Relaxed structures from a DFT study of interstitial H in amorphous Ga-Zn oxide (Ga:Zn = 2:1)

They can include metastable forms and reference structures, such as a clean host or a free molecule. Learned potentials proposed many of the starting structures, and made any amorphous part.

A periodic cell (Ga48HO96Zn24, charge +1), relaxed in r2SCAN:
169
Lattice="12.9038 0 0 0 12.9038 0 0 0 12.9038" pbc="T T T"
Zn 10.081 9.042 0.023
Ga 5.611 2.692 0.144
O 6.663 6.238 0.11
O 1.083 10.679 0.052
O 9.041 0.211 0.22
O 10.926 2.662 0.225
Zn 2.482 4.575 0.16
Ga 9.134 3.322 0.346
O 9.477 5.115 0.345
O 5.818 0.711 0.357
Ga 4.856 9.32 0.441
Ga 12.197 10.814 0.412
O 4.316 11.045 0.58
O 0.807 3.655 0.655
O 3.779 3.034 0.754
O 1.789 0.708 1.032
O 9.106 10.379 1.142
O 11.55 12.481 1.139
O 6.43 8.935 1.333
O 11.987 6.197 1.401
Ga 2.039 7.649 1.367
O 3.807 8.22 1.532
O 11.672 9.372 1.451
Ga 9.739 12.033 1.548
O 8.777 7.298 1.598
Ga 5.253 12.27 1.568
Ga 6.962 7.14 1.718
O 2.032 5.89 1.816
H 1.354 9.802 1.82
Zn 12.864 0.784 2.027
O 5.985 3.127 1.978
O 8.974 2.614 2.072
Zn 0.317 4.82 2.122
Ga 10.247 6.321 2.098
Ga 7.667 10.015 2.115
O 1.29 9.027 2.414
O 6.823 11.696 2.381
Ga 4.202 3.313 2.531
Ga 2.543 0.564 2.713
Zn 10.683 3.085 2.685
O 4.083 12.501 2.988
O 12.344 2.386 3.071
Ga 7.481 2.965 3.05
O 5.94 6.939 3.207
Ga 12.194 8.976 3.17
O 10.345 4.914 3.311
Ga 4.524 8.102 3.275
O 9.406 12.26 3.331
O 0.991 12.791 3.427
O 3.089 2.184 3.49
O 10.742 7.704 3.526
O 4.157 4.717 3.635
Zn 2.484 5.608 3.822
O 7.994 9.354 3.827
Ga 7.671 12.602 3.819
O 7.151 1.42 4.029
O 7.602 4.509 3.995
O 5.001 9.729 4.009
O 0.649 4.794 4.082
O 11.991 10.609 4.119
O 3.066 7.507 4.273
Zn 5.845 5.288 4.389
O 0.272 7.959 4.493
Zn 3.838 11.287 4.546
Ga 0.188 3.038 4.632
Ga 9.351 8.264 4.616
Zn 12.292 6.309 4.792
Zn 10.28 11.165 4.777
Ga 0.415 11.734 4.806
Ga 9.271 5.121 4.85
Ga 1.812 8.829 4.938
O 1.963 10.664 4.869
Ga 6.575 9.893 4.962
O 8.475 6.772 5.144
O 7.11 11.624 5.296
Ga 3.057 2.242 5.399
O 1.296 1.794 5.473
Zn 6.186 1.778 5.639
O 4.346 1.066 5.848
O 10.975 5.647 5.914
O 9.846 9.454 5.946
O 5.174 6.142 6.127
O 9.587 12.319 6.13
O 12.131 2.948 6.201
O 9.236 3.765 6.213
O 3.094 3.851 6.231
O 6.218 3.567 6.254
Zn 6.976 6.888 6.348
Zn 3.565 7.073 6.32
O 12.529 12.586 6.277
O 6.554 8.78 6.403
O 4.417 11.249 6.468
O 2.603 8.729 6.662
O 1.897 6.218 6.915
Ga 0.218 1.372 7.017
Ga 10.95 4.127 6.956
Ga 7.947 12.245 7.028
O 6.676 0.669 7.182
Ga 7.71 3.894 7.229
Zn 4.808 4.448 7.152
Ga 4.939 12.871 7.243
O 12.569 8.986 7.295
Ga 10.796 9.37 7.503
Ga 3.288 10.206 7.504
Ga 10.806 12.614 7.464
Zn 0.642 7.417 7.6
Ga 2.194 4.591 7.678
O 7.524 5.671 7.759
O 11.518 1.274 8.116
Ga 6.322 9.35 8.102
O 7.035 11.037 8.209
O 1.458 1.27 8.392
O 11.222 11.04 8.397
O 2.024 11.149 8.388
O 9.039 0.018 8.529
Zn 0.302 10.434 8.485
O 0.753 4.087 8.616
O 4.555 9.344 8.678
O 7.819 3.082 8.84
O 10.857 4.314 8.79
O 3.725 4.384 8.767
O 4.389 0.112 8.937
O 10.213 8.53 9.105
O 12.6 6.739 9.169
O 7.249 8.168 9.227
Zn 2.473 12.787 9.312
Ga 8.312 1.43 9.41
Ga 7.162 6.252 9.433
Ga 12.4 4.975 9.612
Zn 1.427 2.585 9.753
Ga 11.324 1.609 9.892
Zn 9.245 4.059 9.901
Ga 7.191 11.533 10.031
Ga 11.746 8.081 10.088
O 5.608 5.794 10.215
Ga 8.703 8.842 10.208
O 0.205 9.327 10.156
O 8.737 10.655 10.408
Zn 10.579 11.346 10.356
O 9.653 2.205 10.5
Ga 4.506 9.718 10.498
O 7.169 0.448 10.598
Zn 4.786 0.985 10.566
Ga 4.062 4.189 10.586
O 8.512 5.686 10.564
O 12.565 2.682 10.691
O 11.463 0.072 10.854
O 5.782 10.899 10.934
O 5.173 2.771 11.216
O 2.449 3.295 11.178
O 2.874 10.115 11.158
O 2.979 0.348 11.261
O 12.431 5.173 11.498
Ga 1.28 9.364 11.614
Ga 5.235 6.542 11.836
O 11.194 7.647 11.771
O 4.898 8.358 11.771
O 8.6 8.154 11.883
O 11.091 10.428 11.948
O 3.785 5.455 11.991
Ga 12.392 3.503 12.321
Ga 8.491 6.364 12.313
Ga 7.505 0.808 12.421
Zn 2.71 11.75 12.437
Zn 10.816 0.783 12.47
Zn 2.485 1.841 12.517
O 7.557 2.674 12.536
Ga 12.458 6.691 12.599
O 1.176 7.723 12.599

A periodic cell (Ga48HO96Zn24, charge +1), relaxed in HSE06:
169
Lattice="12.9038 0 0 0 12.9038 0 0 0 12.9038" pbc="T T T"
Zn 10.078 9.054 0.022
O 1.076 10.67 0.038
Zn 2.488 4.562 0.149
O 6.666 6.251 0.102
O 9.033 0.218 0.236
Ga 5.611 2.68 0.154
O 10.909 2.671 0.208
O 5.824 0.706 0.364
Ga 9.128 3.326 0.363
O 9.453 5.122 0.361
Ga 4.861 9.318 0.44
Ga 12.195 10.821 0.406
O 0.792 3.669 0.638
O 4.334 11.043 0.568
O 3.782 3.031 0.761
O 1.772 0.731 1.061
O 9.092 10.391 1.136
O 11.546 12.483 1.136
O 6.431 8.942 1.334
O 11.972 6.19 1.385
Ga 2.039 7.651 1.355
O 3.799 8.237 1.533
O 11.659 9.406 1.465
Ga 9.74 12.032 1.548
O 8.773 7.305 1.617
Ga 5.253 12.266 1.57
Ga 6.963 7.15 1.706
O 2.033 5.897 1.803
H 1.326 9.787 1.78
Zn 12.859 0.783 2.047
O 5.979 3.113 1.987
O 8.965 2.626 2.085
Zn 0.32 4.831 2.107
Ga 10.235 6.311 2.083
Ga 7.667 10.019 2.119
O 1.272 9.022 2.381
O 6.816 11.693 2.39
Ga 4.2 3.303 2.535
Ga 2.54 0.564 2.724
Zn 10.661 3.084 2.728
O 4.072 12.488 2.977
O 12.324 2.386 3.091
Ga 7.471 2.96 3.061
O 5.924 6.941 3.178
Ga 12.196 8.99 3.171
O 10.327 4.923 3.312
Ga 4.519 8.108 3.27
O 9.398 12.253 3.326
O 0.993 12.804 3.45
O 3.108 2.172 3.503
O 10.753 7.701 3.524
O 4.144 4.71 3.627
Zn 2.48 5.621 3.799
O 8.002 9.354 3.825
Ga 7.67 12.597 3.822
O 7.155 1.414 4.034
O 7.588 4.5 4.007
O 5.013 9.719 4.02
O 0.639 4.798 4.069
O 11.995 10.614 4.127
O 3.066 7.515 4.272
Zn 5.832 5.304 4.366
O 0.276 7.97 4.485
Zn 3.837 11.271 4.543
Ga 0.18 3.051 4.637
Ga 9.358 8.258 4.609
Zn 12.258 6.324 4.748
Zn 10.277 11.165 4.776
Ga 0.418 11.733 4.809
Ga 9.257 5.127 4.85
Ga 1.81 8.828 4.95
O 1.958 10.656 4.856
Ga 6.588 9.886 4.964
O 8.47 6.777 5.136
O 7.124 11.612 5.295
Ga 3.054 2.252 5.408
O 1.293 1.822 5.481
Zn 6.187 1.769 5.645
O 4.34 1.081 5.86
O 10.968 5.652 5.901
O 9.864 9.439 5.94
O 5.187 6.143 6.117
O 9.59 12.313 6.136
O 12.129 2.958 6.206
O 9.235 3.776 6.211
O 6.224 3.547 6.277
O 3.093 3.852 6.251
Zn 3.578 7.08 6.321
O 12.537 12.59 6.277
Zn 6.986 6.891 6.361
O 6.562 8.784 6.41
O 4.406 11.262 6.474
O 2.619 8.741 6.656
Ga 10.947 4.14 6.944
Ga 0.214 1.376 7.014
O 1.933 6.234 6.963
Ga 7.951 12.24 7.031
Zn 4.812 4.449 7.143
O 6.672 0.648 7.176
Ga 7.714 3.89 7.231
Ga 4.931 12.88 7.242
O 12.577 8.981 7.297
Ga 10.808 9.367 7.497
Ga 3.298 10.208 7.509
Ga 10.808 12.612 7.462
Zn 0.662 7.422 7.634
Ga 2.215 4.601 7.702
O 7.526 5.663 7.764
O 11.52 1.267 8.116
Ga 6.333 9.353 8.106
O 7.052 11.03 8.216
O 1.442 1.28 8.396
O 11.225 11.037 8.386
O 2.034 11.138 8.399
O 9.04 0.018 8.523
Zn 0.306 10.43 8.485
O 0.771 4.112 8.637
O 4.566 9.342 8.675
O 7.838 3.067 8.83
O 10.866 4.331 8.775
O 3.743 4.377 8.778
O 4.377 0.142 8.929
O 10.22 8.538 9.101
O 12.597 6.748 9.181
O 7.263 8.166 9.222
Zn 2.467 12.797 9.292
Ga 8.325 1.423 9.415
Ga 7.171 6.252 9.432
Ga 12.398 4.988 9.606
Zn 1.412 2.599 9.76
Ga 11.329 1.598 9.89
Zn 9.256 4.055 9.879
Ga 7.199 11.528 10.034
Ga 11.744 8.09 10.089
O 5.62 5.808 10.21
Ga 8.71 8.839 10.205
O 0.209 9.322 10.154
O 8.738 10.646 10.412
Zn 10.58 11.341 10.352
O 9.664 2.204 10.488
Ga 4.511 9.699 10.496
O 7.196 0.437 10.606
Zn 4.759 0.992 10.569
Ga 4.064 4.177 10.593
O 8.512 5.673 10.562
O 12.561 2.667 10.699
O 11.448 0.072 10.857
O 5.781 10.887 10.909
O 5.177 2.767 11.229
O 2.462 3.279 11.185
O 2.881 10.077 11.164
O 2.967 0.338 11.266
O 12.412 5.169 11.488
Ga 1.276 9.351 11.611
Ga 5.239 6.539 11.828
O 11.207 7.655 11.769
O 4.907 8.354 11.777
O 8.616 8.14 11.873
O 11.099 10.425 11.943
O 3.795 5.451 11.981
Ga 12.376 3.504 12.314
Ga 8.484 6.356 12.3
Ga 7.506 0.81 12.425
Zn 2.725 11.716 12.413
Zn 10.8 0.787 12.471
Zn 2.48 1.825 12.528
O 7.556 2.671 12.553
Ga 12.454 6.683 12.59
O 1.171 7.713 12.591

A periodic cell (Ga48O96Zn24), relaxed in r2SCAN:
168
Lattice="12.9038 0 0 0 12.9038 0 0 0 12.9038" pbc="T T T"
Ga 5.619 2.681 0.091
O 6.669 6.207 0.052
O 9.051 0.166 0.211
Ga 9.154 3.241 0.201
Zn 2.483 4.64 0.177
O 5.798 0.689 0.332
O 10.99 2.607 0.251
Ga 4.833 9.291 0.422
Ga 12.263 10.786 0.47
O 4.345 11.032 0.516
O 3.789 3.041 0.714
O 0.807 3.718 0.653
O 1.757 0.757 1.024
O 9.11 10.307 1.183
O 11.563 12.454 1.18
O 6.429 8.895 1.307
O 11.975 6.226 1.379
O 8.797 7.065 1.449
O 11.726 9.326 1.449
Ga 1.935 7.788 1.49
O 3.763 8.258 1.537
Ga 9.755 11.969 1.53
Ga 5.236 12.254 1.537
Ga 6.976 7.093 1.662
O 2.024 5.956 1.801
O 6.005 3.115 1.931
Zn 12.849 0.79 2.038
O 8.979 2.663 1.983
Zn 0.325 4.887 2.122
Ga 7.63 10.003 2.114
Ga 10.344 6.482 2.238
O 6.812 11.692 2.353
Zn 10.709 3.162 2.541
Ga 4.226 3.27 2.492
Ga 2.525 0.549 2.684
O 1.246 8.922 2.744
O 4.065 12.482 2.949
Ga 7.513 2.986 2.996
O 12.303 2.374 3.066
O 5.959 6.907 3.159
Ga 4.549 8.084 3.235
Ga 12.257 8.978 3.21
O 10.348 4.949 3.274
O 9.4 12.242 3.308
O 0.987 12.802 3.438
O 3.093 2.167 3.456
O 10.668 7.865 3.493
O 4.198 4.667 3.606
Zn 2.544 5.583 3.737
O 7.942 9.328 3.82
Ga 7.672 12.612 3.781
O 7.166 1.437 3.981
O 7.632 4.5 3.994
O 4.989 9.724 3.973
O 0.72 4.728 4.067
O 11.997 10.625 4.139
O 3.111 7.456 4.245
Zn 5.865 5.261 4.371
Zn 3.809 11.279 4.511
Ga 0.18 2.99 4.608
Ga 9.328 8.32 4.665
Ga 1.78 8.818 4.688
Ga 9.326 5.126 4.846
O 0.151 7.957 4.794
Zn 10.303 11.219 4.782
Ga 0.43 11.736 4.824
Ga 6.541 9.918 4.949
O 1.974 10.676 4.939
Zn 12.617 6.161 5.079
O 8.517 6.776 5.155
O 7.109 11.641 5.261
Ga 3.057 2.226 5.362
O 1.301 1.772 5.467
Zn 6.177 1.786 5.585
O 4.344 1.035 5.783
O 11.04 5.591 5.898
O 9.797 9.528 5.972
O 5.141 6.141 6.082
O 9.584 12.38 6.12
O 12.146 2.936 6.198
O 6.207 3.561 6.241
O 3.106 3.818 6.22
O 9.242 3.778 6.222
Zn 3.5 7.047 6.237
Zn 6.947 6.891 6.28
O 12.513 12.598 6.29
O 6.548 8.785 6.372
O 4.427 11.214 6.435
O 2.527 8.68 6.599
O 1.762 6.151 6.734
Ga 0.209 1.372 7.018
Ga 10.958 4.101 6.977
Ga 7.939 12.282 6.997
O 6.653 0.683 7.132
Zn 4.799 4.461 7.136
Ga 7.701 3.903 7.216
Ga 4.931 12.852 7.193
Zn 0.689 7.55 7.442
O 12.521 9.075 7.378
Ga 3.235 10.163 7.413
Ga 10.758 9.443 7.522
Ga 10.766 12.67 7.492
Ga 2.157 4.593 7.616
O 7.464 5.684 7.701
O 11.494 1.328 8.129
Ga 6.298 9.374 8.063
O 7.045 11.05 8.159
O 2.034 11.156 8.342
O 1.438 1.26 8.396
O 11.179 11.104 8.426
O 9.003 0.074 8.519
Zn 0.286 10.516 8.507
O 0.743 4.083 8.591
O 4.529 9.334 8.62
O 3.68 4.448 8.731
O 7.825 3.123 8.842
O 10.873 4.344 8.806
O 4.387 0.152 8.883
O 12.679 6.781 9.084
O 10.201 8.538 9.088
O 7.224 8.207 9.2
Zn 2.49 12.782 9.283
Ga 8.303 1.479 9.44
Ga 7.116 6.293 9.368
Ga 12.432 5.038 9.583
Zn 1.403 2.588 9.741
Ga 11.301 1.658 9.912
Zn 9.248 4.139 9.928
Ga 11.784 8.093 10.002
Ga 7.208 11.536 9.98
O 5.575 5.807 10.159
Ga 8.696 8.828 10.199
O 0.177 9.395 10.165
Ga 4.51 9.694 10.447
O 8.741 10.65 10.386
Zn 10.586 11.344 10.391
Zn 4.793 1.002 10.521
O 9.636 2.268 10.531
O 8.497 5.8 10.454
O 7.164 0.439 10.584
Ga 4.027 4.201 10.551
O 12.565 2.699 10.705
O 11.438 0.101 10.833
O 5.782 10.89 10.848
O 2.887 10.091 11.111
O 3.002 0.361 11.235
O 5.165 2.792 11.165
O 2.439 3.295 11.152
O 12.503 5.219 11.472
Ga 1.277 9.39 11.606
O 11.227 7.687 11.7
O 4.913 8.351 11.743
Ga 5.239 6.532 11.797
O 8.617 8.161 11.881
O 3.777 5.461 11.96
O 11.061 10.524 12.038
Ga 12.389 3.55 12.318
Ga 8.535 6.345 12.273
Ga 7.497 0.739 12.422
Zn 2.742 11.737 12.373
Zn 10.884 0.721 12.511
Zn 2.479 1.855 12.498
O 7.533 2.598 12.485
Ga 12.463 6.74 12.582
O 1.153 7.802 12.664
O 9.579 4.952 12.815
O 1.085 10.772 12.838
Zn 10.114 9.049 12.89

A periodic cell (Ga48HO96Zn24, charge -1), relaxed in r2SCAN:
169
Lattice="12.9038 0 0 0 12.9038 0 0 0 12.9038" pbc="T T T"
O 6.663 6.29 0.013
Ga 5.577 2.687 0.121
Zn 2.51 4.547 0.119
O 9.023 0.162 0.179
O 10.912 2.691 0.172
Ga 9.109 3.239 0.276
O 9.347 5.071 0.272
Ga 12.21 10.917 0.262
O 5.832 0.702 0.412
Ga 4.757 9.263 0.532
O 4.314 11.025 0.589
O 3.776 2.904 0.681
O 0.82 3.443 0.667
O 1.823 0.568 0.988
O 1.535 6.021 1.052
O 9.102 10.295 1.11
O 11.511 12.497 1.089
O 11.859 6.069 1.333
O 11.712 9.49 1.336
O 6.357 8.817 1.398
Ga 1.853 7.787 1.468
Ga 9.718 11.967 1.497
Ga 5.228 12.257 1.593
Ga 6.927 7.005 1.734
O 8.747 7.205 1.746
O 3.642 8.278 1.674
O 5.981 3.425 1.794
Ga 10.103 5.976 1.828
Zn 12.891 0.73 1.983
O 8.917 2.62 2.02
Zn 0.383 4.78 2.062
Ga 7.65 9.926 2.076
H 3.467 5.012 2.357
O 6.801 11.613 2.35
Ga 4.098 3.563 2.486
Ga 2.541 0.641 2.709
Zn 10.623 2.979 2.715
Ga 7.363 3 2.932
O 0.991 8.467 2.985
Ga 12.146 9.126 3.036
O 4.072 12.541 3.018
O 12.253 2.235 3.082
O 5.823 6.675 3.151
O 2.769 2.371 3.273
O 10.322 4.849 3.271
Ga 4.512 7.953 3.336
O 9.375 12.247 3.272
O 1.008 12.826 3.448
O 11.001 7.823 3.745
Ga 7.631 12.614 3.746
O 8.031 9.317 3.8
O 7.032 1.412 3.852
O 7.635 4.442 4.015
O 0.548 4.732 3.986
O 5.015 9.627 4
O 11.952 10.636 4.122
O 4.772 3.526 4.262
O 3.149 7.308 4.369
Zn 5.847 5.116 4.535
Zn 3.759 11.172 4.469
Ga 0.202 2.962 4.551
Ga 9.424 8.272 4.62
Zn 12.101 6.355 4.654
O 1.889 10.533 4.725
Ga 9.266 5.057 4.839
Zn 10.217 11.181 4.763
Ga 0.441 11.713 4.776
Zn 2.057 5.697 4.871
Ga 1.802 8.643 4.851
Ga 6.6 9.889 4.922
O 8.516 6.768 5.042
Ga 3.187 2.657 5.148
O 7.167 11.607 5.231
Zn 6.025 2.014 5.408
O 1.448 1.983 5.507
O 0.767 7.163 5.46
O 4.224 1.372 5.922
O 10.892 5.575 5.867
O 9.794 9.493 5.98
O 12.125 2.894 6.13
O 2.861 4.344 6.093
O 9.605 12.413 6.078
O 9.249 3.66 6.22
O 5.265 6.187 6.188
O 12.594 12.635 6.232
Zn 7.084 6.91 6.304
O 6.266 3.634 6.413
O 6.578 8.794 6.385
O 4.397 11.405 6.352
O 2.797 8.882 6.509
Zn 3.784 7.277 6.6
O 6.65 0.774 6.947
Ga 10.97 4.066 6.918
Ga 7.932 12.376 6.947
Ga 0.326 1.422 6.962
Ga 4.898 0.15 7.113
Zn 4.869 4.556 7.236
O 12.58 9.071 7.208
Ga 7.79 3.901 7.288
Ga 3.368 10.319 7.448
Ga 10.853 12.686 7.382
Zn 0.696 7.452 7.493
Ga 10.822 9.422 7.499
O 7.73 5.733 7.716
O 2.404 6.571 7.787
Ga 2.293 4.783 7.858
O 11.572 1.309 8.086
Ga 6.389 9.424 8.071
O 7.077 11.118 8.135
O 11.229 11.119 8.338
O 2.057 11.205 8.318
O 1.459 1.248 8.415
Zn 0.349 10.465 8.386
O 9.012 0.126 8.464
O 0.787 4.124 8.567
O 4.624 9.438 8.649
O 3.801 4.106 8.75
O 10.91 4.292 8.762
O 4.457 0.077 8.863
O 7.824 3.144 8.928
O 12.551 6.751 9.056
O 10.288 8.595 9.13
O 7.358 8.268 9.184
Ga 7.257 6.357 9.341
Zn 2.529 12.79 9.307
Ga 8.329 1.482 9.447
Ga 12.441 5.01 9.592
Zn 1.42 2.592 9.718
Ga 11.358 1.618 9.856
Zn 9.319 4.088 9.883
O 5.642 6.013 10.026
O 0.247 9.363 10.049
Ga 7.22 11.576 9.952
Ga 11.826 8.075 10.101
Ga 8.783 8.925 10.211
Zn 10.629 11.38 10.268
O 8.775 10.733 10.361
Zn 4.822 0.986 10.475
O 9.699 2.224 10.509
O 8.555 5.721 10.5
Ga 4.543 9.769 10.499
O 7.161 0.462 10.574
Ga 4.041 4.058 10.588
O 12.569 2.713 10.655
O 11.482 0.096 10.845
O 5.899 10.856 10.92
O 2.922 10.279 11.066
O 3.036 0.414 11.213
O 5.225 2.736 11.164
O 2.405 3.31 11.167
O 12.591 5.186 11.483
Ga 1.311 9.554 11.503
Ga 5.238 6.577 11.703
O 11.361 7.591 11.798
O 4.791 8.377 11.811
O 11.086 10.416 11.844
O 3.91 5.365 11.92
O 8.693 8.168 11.871
Ga 8.439 6.382 12.215
Ga 12.437 3.51 12.303
Ga 7.468 0.757 12.416
Zn 10.783 0.813 12.44
Zn 2.449 1.839 12.539
O 7.557 2.614 12.452
Zn 2.732 11.877 12.482
Ga 12.707 6.679 12.68
O 1.132 8.107 12.656
O 1.031 10.945 12.704
Zn 10.218 8.991 12.882

A periodic cell (Ga48HO96Zn24, charge -1), relaxed in HSE06:
169
Lattice="12.9038 0 0 0 12.9038 0 0 0 12.9038" pbc="T T T"
O 6.663 6.3 0.006
Ga 5.575 2.67 0.124
Zn 2.518 4.547 0.126
O 9.019 0.163 0.19
O 10.904 2.695 0.155
Ga 9.106 3.235 0.28
O 9.335 5.065 0.264
Ga 12.211 10.921 0.264
O 5.838 0.691 0.41
Ga 4.758 9.26 0.532
O 4.327 11.021 0.581
O 3.778 2.892 0.68
O 0.809 3.455 0.658
O 1.809 0.571 1.001
O 1.539 6.028 1.058
O 9.096 10.302 1.116
O 11.509 12.496 1.09
O 11.85 6.061 1.322
O 11.71 9.51 1.348
O 6.361 8.825 1.395
Ga 1.851 7.79 1.473
Ga 9.719 11.968 1.498
Ga 5.23 12.25 1.59
Ga 6.928 7.016 1.721
O 8.746 7.19 1.737
O 3.637 8.291 1.676
O 5.975 3.399 1.799
Ga 10.095 5.96 1.812
Zn 12.887 0.727 2.004
O 8.911 2.625 2.022
Zn 0.386 4.786 2.059
Ga 7.648 9.932 2.081
H 3.461 4.994 2.337
O 6.797 11.613 2.357
Ga 4.098 3.542 2.485
Ga 2.54 0.629 2.708
Zn 10.606 2.976 2.74
Ga 7.361 2.997 2.936
O 0.988 8.469 2.986
Ga 12.15 9.138 3.041
O 4.066 12.524 3.003
O 12.239 2.235 3.1
O 5.816 6.681 3.125
O 2.79 2.349 3.278
O 10.302 4.849 3.262
Ga 4.51 7.953 3.331
O 9.368 12.246 3.268
O 1.013 12.826 3.462
Ga 7.63 12.611 3.75
O 11.008 7.841 3.757
O 8.036 9.315 3.799
O 7.039 1.41 3.855
O 7.629 4.436 4.018
O 0.548 4.73 3.987
O 5.025 9.616 4.007
O 11.955 10.643 4.125
O 4.758 3.54 4.264
O 3.149 7.308 4.359
Zn 5.841 5.127 4.512
Zn 3.76 11.16 4.469
Ga 0.189 2.971 4.559
Ga 9.429 8.273 4.625
Zn 12.104 6.377 4.664
O 1.886 10.526 4.725
Ga 9.261 5.064 4.833
Zn 10.218 11.19 4.763
Ga 0.444 11.71 4.78
Zn 2.057 5.694 4.872
Ga 1.811 8.639 4.852
Ga 6.61 9.882 4.922
O 8.519 6.773 5.045
Ga 3.183 2.659 5.15
O 7.179 11.596 5.228
Zn 6.022 2.012 5.408
O 1.441 2.007 5.51
O 0.776 7.168 5.466
O 4.22 1.38 5.921
O 10.893 5.57 5.852
O 9.809 9.489 5.981
O 12.119 2.898 6.138
O 2.864 4.348 6.108
O 9.607 12.413 6.085
O 9.245 3.679 6.218
O 5.272 6.19 6.173
O 12.6 12.638 6.233
Zn 7.089 6.916 6.314
O 6.265 3.619 6.423
O 6.588 8.802 6.392
O 4.385 11.416 6.355
O 2.821 8.889 6.495
Zn 3.792 7.278 6.609
O 6.644 0.757 6.931
Ga 10.964 4.074 6.912
Ga 7.934 12.375 6.948
Ga 0.322 1.422 6.958
Ga 4.893 0.157 7.107
Zn 4.857 4.548 7.208
O 12.583 9.074 7.219
Ga 7.785 3.904 7.285
Ga 3.374 10.319 7.448
Ga 10.851 12.687 7.386
Zn 0.698 7.454 7.5
Ga 10.829 9.428 7.501
O 7.722 5.729 7.721
O 2.412 6.58 7.791
Ga 2.304 4.796 7.873
O 11.571 1.303 8.089
Ga 6.397 9.43 8.075
O 7.087 11.119 8.14
O 11.231 11.122 8.335
O 2.067 11.192 8.328
O 1.446 1.26 8.413
Zn 0.354 10.459 8.401
O 9.008 0.13 8.458
O 0.798 4.15 8.582
O 4.633 9.439 8.647
O 3.809 4.126 8.759
O 10.915 4.31 8.752
O 4.448 0.108 8.851
O 7.838 3.133 8.914
O 12.546 6.758 9.058
O 10.295 8.604 9.13
O 7.374 8.271 9.175
Ga 7.263 6.364 9.342
Zn 2.526 12.803 9.283
Ga 8.334 1.479 9.45
Ga 12.438 5.022 9.59
Zn 1.402 2.607 9.716
Ga 11.356 1.616 9.857
Zn 9.32 4.089 9.863
O 5.65 6.046 10.022
Ga 7.227 11.572 9.954
Ga 11.827 8.079 10.102
O 0.248 9.359 10.06
Ga 8.789 8.923 10.209
Zn 10.629 11.379 10.271
O 8.776 10.727 10.362
Zn 4.804 0.98 10.483
O 9.701 2.226 10.496
O 8.549 5.715 10.498
Ga 4.545 9.752 10.497
O 7.18 0.452 10.579
Ga 4.034 4.043 10.594
O 12.558 2.713 10.656
O 11.47 0.101 10.846
O 5.897 10.845 10.896
O 2.926 10.244 11.078
O 3.028 0.401 11.214
O 5.224 2.729 11.17
O 2.408 3.295 11.168
O 12.583 5.189 11.479
Ga 1.31 9.541 11.511
Ga 5.237 6.574 11.699
O 11.373 7.598 11.796
O 4.798 8.372 11.817
O 3.917 5.357 11.912
O 8.707 8.156 11.86
O 11.09 10.422 11.85
Ga 8.434 6.377 12.208
Ga 12.429 3.515 12.298
Ga 7.471 0.755 12.417
Zn 10.777 0.81 12.445
Zn 2.446 1.826 12.543
O 7.556 2.607 12.462
Zn 2.735 11.853 12.466
Ga 12.703 6.677 12.679
O 1.127 8.101 12.666
O 1.027 10.936 12.698
Zn 10.218 9.001 12.882
